Relaxed point defects in BiYCs2S4 (P2/c)

Each is one defect in a periodic cell, named by the atoms that it adds and removes. Nearby atoms may have rearranged, and its site needn't be the most stable one. Unless it was free, the lattice is the bulk crystal's, which may come from another functional.

Y in place of one Cs atom (Bi6Cs11S24Y7, charge +2), loosely relaxed in r2SCAN+rVV10:
48
Lattice="2.0436 8.2485 -6.8167 8.3626 -8.2485 0.0097 -6.319 -8.2485 -6.8264" pbc="T T T"
Bi 3.575 -7.334 -11.985
Cs -0.597 -5.275 -11.991
Cs -0.476 -1.217 -11.934
S -3.575 -1.082 -10.453
S -3.654 -5.122 -10.346
S 4.856 -5.142 -10.343
S 1.588 -3.319 -10.161
S 1.526 -7.293 -10.005
Bi 2.602 -9.274 -8.57
Cs -1.546 -3.044 -8.589
Y 2.37 3.115 -8.616
Y 2.651 -13.423 -8.501
Cs -1.54 -7.227 -8.483
Y 2.578 -5.171 -8.497
Cs 6.795 -3.017 -8.491
Bi 2.596 -1.163 -8.501
Cs -1.689 0.965 -8.318
S 3.577 1.051 -7.149
S 3.636 -3.06 -7
S 3.61 4.991 -7.016
S -4.471 -7.083 -6.786
S 3.59 -7.091 -6.823
S 0.494 -5.027 -6.781
S 0.566 -13.383 -6.692
S 0.524 -9.413 -6.748
S 3.958 -11.663 -6.648
S 0.42 -1.076 -6.61
S 8.83 -1.076 -6.631
S 0.428 3.144 -6.644
Bi 1.429 -7.07 -5.211
Y 1.582 -11.337 -5.122
Cs 5.722 -9.182 -5.056
Y -3.448 -5.353 -5.11
Y 1.503 -3.051 -5.106
Cs 5.74 -1.025 -5.106
Bi 1.544 1.071 -5.123
Y 1.613 5.115 -5.105
Cs 5.733 -5.102 -5.004
S -1.353 -6.446 -3.753
S 2.594 -9.296 -3.563
S 2.472 -5.131 -3.573
S 2.719 -1.1 -3.586
S -0.581 -2.98 -3.287
S 7.839 -7.15 -3.17
S 7.922 -3.113 -3.191
Bi 0.586 -1.166 -1.79
Cs 4.678 -7.188 -1.732
Cs 4.707 -3.167 -1.696

Bi in place of one S atom (Bi7Cs12S23Y6, charge -1), loosely relaxed in r2SCAN+rVV10:
48
Lattice="2.0436 8.2485 -6.8167 8.3626 -8.2485 0.0097 -6.319 -8.2485 -6.8264" pbc="T T T"
Cs -0.62 -5.14 -11.958
Cs -0.62 -0.997 -11.958
Bi 3.548 -7.167 -11.929
S 4.599 -5.078 -10.416
S -3.68 -1.064 -10.443
S -3.693 -5.11 -10.346
S 1.431 -3.072 -10.168
S 1.383 -7.112 -10.105
S 1.39 1.098 -9.999
Y 2.541 -13.417 -8.554
Y 2.459 -5.049 -8.595
Cs -1.442 1.033 -8.628
Bi 2.572 -9.265 -8.497
Cs -1.624 -7.188 -8.522
Cs 6.675 -3.199 -8.472
Cs -1.688 -2.991 -8.508
Bi 2.523 -1.011 -8.536
Y 2.565 3.062 -8.493
S 3.588 -11.422 -6.967
S -4.699 -7.175 -6.997
S 3.585 -3.105 -6.957
S 3.702 1.052 -6.97
Bi 3.973 -7.188 -6.929
S 3.642 5.095 -6.932
S 0.43 -13.359 -6.73
S 0.375 -9.319 -6.666
S 0.423 -5.043 -6.722
S 8.754 -1.112 -6.675
S 0.472 3.113 -6.677
S 0.385 -1.08 -6.586
Y 1.501 -11.319 -5.163
Bi 1.583 -7.173 -5.138
Cs -2.659 -5.188 -5.121
Y 1.536 -3.106 -5.105
Cs 5.737 -1.052 -5.092
Bi 1.532 1.044 -5.095
Y 1.527 5.137 -5.11
Cs 5.722 -4.99 -4.969
Cs 5.759 -9.538 -4.909
S 2.678 -1.091 -3.559
S 2.615 -9.351 -3.544
S 2.592 -5.102 -3.506
S 7.84 -3.265 -3.347
S 7.746 -7.214 -3.247
S -0.521 -3.203 -3.23
Cs 4.684 -7.237 -1.749
Cs 4.72 -3.065 -1.706
Bi 0.51 -1.087 -1.685

Bi in place of one Cs atom (Bi7Cs11S24Y6, charge +2), loosely relaxed in r2SCAN+rVV10:
48
Lattice="2.0436 8.2485 -6.8167 8.3626 -8.2485 0.0097 -6.319 -8.2485 -6.8264" pbc="T T T"
Bi 3.485 -7.335 -11.996
Cs -0.612 -5.191 -11.948
Cs -0.524 -1.067 -11.93
S 4.824 -5.084 -10.466
S -3.623 -1.048 -10.433
S -3.702 -5.105 -10.315
S 1.536 -3.221 -10.102
S 1.425 1.1 -10.106
S 1.483 -7.211 -10.034
Y 2.498 -13.404 -8.625
Bi 2.585 -9.155 -8.588
Cs -1.583 -7.19 -8.492
Cs -1.568 -3.052 -8.534
Cs 6.768 -3.064 -8.477
Bi 2.566 -1.024 -8.52
Cs -1.544 1.048 -8.521
Y 2.567 3.046 -8.52
Y 2.498 -5.112 -8.38
S 3.713 -7.128 -7.018
S 3.691 1.048 -7.001
S 3.645 5.077 -6.957
S 3.634 -3.143 -6.942
S 3.748 -11.566 -6.804
S -4.568 -7.016 -6.849
S 0.511 -13.373 -6.685
S 0.474 -9.32 -6.709
S 0.427 -5.096 -6.681
S 0.498 3.143 -6.671
S 0.449 -1.061 -6.636
S 8.799 -1.079 -6.628
Bi -3.62 -5.157 -5.34
Y 1.453 -11.275 -5.117
Cs 5.755 -9.267 -5.112
Bi 1.526 -7.168 -5.066
Cs 5.731 -5.164 -5.092
Y 1.55 -3.087 -5.116
Cs 5.697 -1.063 -5.093
Bi 1.543 1.071 -5.117
Y 1.583 5.122 -5.085
S 2.659 -9.335 -3.594
S 2.673 -1.111 -3.553
S 2.587 -5.101 -3.536
S -0.572 -3.127 -3.278
S 7.857 -3.103 -3.261
S 7.784 -7.197 -3.231
Bi 0.538 -1.248 -1.821
Cs 4.698 -7.209 -1.727
Cs 4.722 -3.122 -1.704

Bi in place of one Cs atom (Bi7Cs11S24Y6, charge +1, atomic moments summing to 0.7 μB), loosely relaxed in r2SCAN+rVV10:
48
Lattice="2.0436 8.2485 -6.8167 8.3626 -8.2485 0.0097 -6.319 -8.2485 -6.8264" pbc="T T T"
Bi 3.456 -7.301 -11.944
Cs -0.6 -5.118 -11.933
Cs -0.56 -1.05 -11.895
S 4.799 -5.07 -10.465
S -3.715 -5.097 -10.35
S -3.655 -1.076 -10.407
S 1.466 -7.13 -10.103
S 1.556 -3.175 -10.088
S 1.46 1.075 -10.065
Y 2.519 -13.35 -8.587
Bi 2.57 -9.295 -8.53
Cs -1.568 -7.162 -8.527
Cs -1.625 -3.106 -8.471
Cs 6.773 -3.07 -8.503
Bi 2.585 -1.033 -8.536
Cs -1.567 1.016 -8.513
Y 2.582 3.047 -8.512
Y 2.52 -5.136 -8.43
S 3.609 -11.372 -6.965
S 3.691 -7.169 -7.017
S 3.709 1.078 -6.978
S 3.639 5.088 -6.952
S -4.543 -6.967 -6.869
S 3.656 -3.172 -6.938
S 0.489 -13.366 -6.693
S 0.413 -9.305 -6.682
S 0.455 -5.102 -6.688
S 0.463 -1.078 -6.652
S 0.491 3.142 -6.689
S 8.795 -1.069 -6.64
Y 1.495 -11.268 -5.16
Cs 5.737 -9.339 -5.136
Bi 1.546 -7.178 -5.088
Bi -3.464 -5.398 -5.13
Cs 5.73 -5.216 -5.105
Y 1.571 -3.091 -5.126
Cs 5.71 -1.037 -5.102
Bi 1.544 1.076 -5.113
Y 1.565 5.136 -5.102
S 2.684 -9.324 -3.599
S 2.682 -1.098 -3.564
S 2.601 -5.101 -3.536
S -0.548 -3.119 -3.27
S 7.808 -3.132 -3.308
S 7.789 -7.196 -3.219
Bi 0.534 -1.213 -1.81
Cs 4.712 -7.203 -1.722
Cs 4.707 -3.105 -1.703

One Cs vacancy (Bi12Cs23S48Y12, charge -1), relaxed in r2SCAN+rVV10:
95
Lattice="10.4061 8.2485 -6.8071 10.4061 -8.2485 -6.8071 -14.6815 0 -6.8361" pbc="T T T"
Bi 5.61 1.075 -18.752
S 6.723 -1.075 -17.219
S 3.52 -3.145 -16.91
S 3.452 1.07 -16.855
Cs 8.812 1.094 -15.463
Y 4.579 3.094 -15.35
Bi 4.597 -1.056 -15.339
Bi 12.976 -1.036 -15.346
Cs 0.402 1.002 -15.315
Cs 0.406 5.171 -15.321
Cs 0.372 -3.181 -15.211
S -2.707 -7.165 -13.809
S -2.745 -3.136 -13.778
S -2.657 1.063 -13.796
S 5.723 1.086 -13.823
S 14.092 1.075 -13.78
S 5.696 -3.13 -13.749
S -2.694 5.122 -13.746
S 2.556 -5.121 -13.492
S 2.472 -1.089 -13.459
S 10.829 -1.064 -13.466
S 2.495 3.137 -13.514
S 10.889 3.125 -13.498
Cs 7.765 -5.157 -11.937
Y -4.803 -3.11 -11.945
Y 3.594 -3.109 -11.923
Y 11.936 -3.096 -11.929
Cs -0.604 -1.162 -11.938
Cs 7.77 -0.997 -11.949
Cs 16.108 -1.043 -11.89
Bi -4.792 1.049 -11.932
Bi 3.581 1.05 -11.936
Bi 11.937 1.051 -11.909
Cs -0.605 3.092 -11.933
Cs 7.767 3.092 -11.944
Y -4.792 5.152 -11.936
Y 3.581 5.151 -11.931
Cs -0.608 7.361 -11.927
S -3.77 -5.124 -10.375
S -3.682 -1.089 -10.409
S 4.714 -1.074 -10.403
S 13.051 -1.108 -10.361
S -3.708 3.136 -10.353
S 4.713 7.145 -10.393
S 4.684 -5.112 -10.327
S 4.65 3.131 -10.347
S 13.016 3.138 -10.311
S 1.497 -7.167 -10.054
S -6.906 -3.13 -10.118
S 1.533 -3.136 -10.093
S 9.828 -3.137 -10.118
S 1.446 1.063 -10.07
S 9.801 1.099 -10.053
S 1.483 5.123 -10.12
S 9.847 5.096 -10.102
S -6.936 1.087 -10.044
Cs -1.584 -3.187 -8.656
Cs -1.615 1.006 -8.552
Cs 6.734 -7.251 -8.515
Y 2.577 -5.153 -8.52
Y 10.892 -5.155 -8.51
Cs 6.735 -3.079 -8.518
Bi -5.81 -1.056 -8.528
Bi 2.563 -1.086 -8.534
Bi 10.906 -1.084 -8.496
Cs 6.735 1.025 -8.517
Y -5.792 3.095 -8.515
Y 2.554 3.097 -8.526
Y 10.915 3.096 -8.504
Cs 6.734 5.132 -8.516
Cs -1.618 5.174 -8.547
Cs -10.024 1.099 -8.406
S -4.73 -3.146 -6.957
S -4.664 1.071 -7.01
S 3.669 1.1 -6.978
S 3.645 -3.138 -6.912
S 3.625 5.096 -6.928
S 8.785 -5.111 -6.704
S 0.419 -1.108 -6.671
S 0.453 3.141 -6.72
S 8.819 3.132 -6.684
S -7.936 -1.076 -6.648
S 8.756 -1.075 -6.629
S 8.757 7.144 -6.639
Cs 5.706 -5.161 -5.093
Y 1.536 -3.097 -5.104
Cs -2.638 -1.043 -5.139
Cs 5.7 -0.996 -5.082
Bi -6.821 1.076 -5.117
Bi 1.535 1.052 -5.122
Cs 5.703 3.097 -5.085
S 2.641 -1.064 -3.565
S 2.58 3.127 -3.532
S -0.624 1.075 -3.252
Bi 0.491 -1.034 -1.683
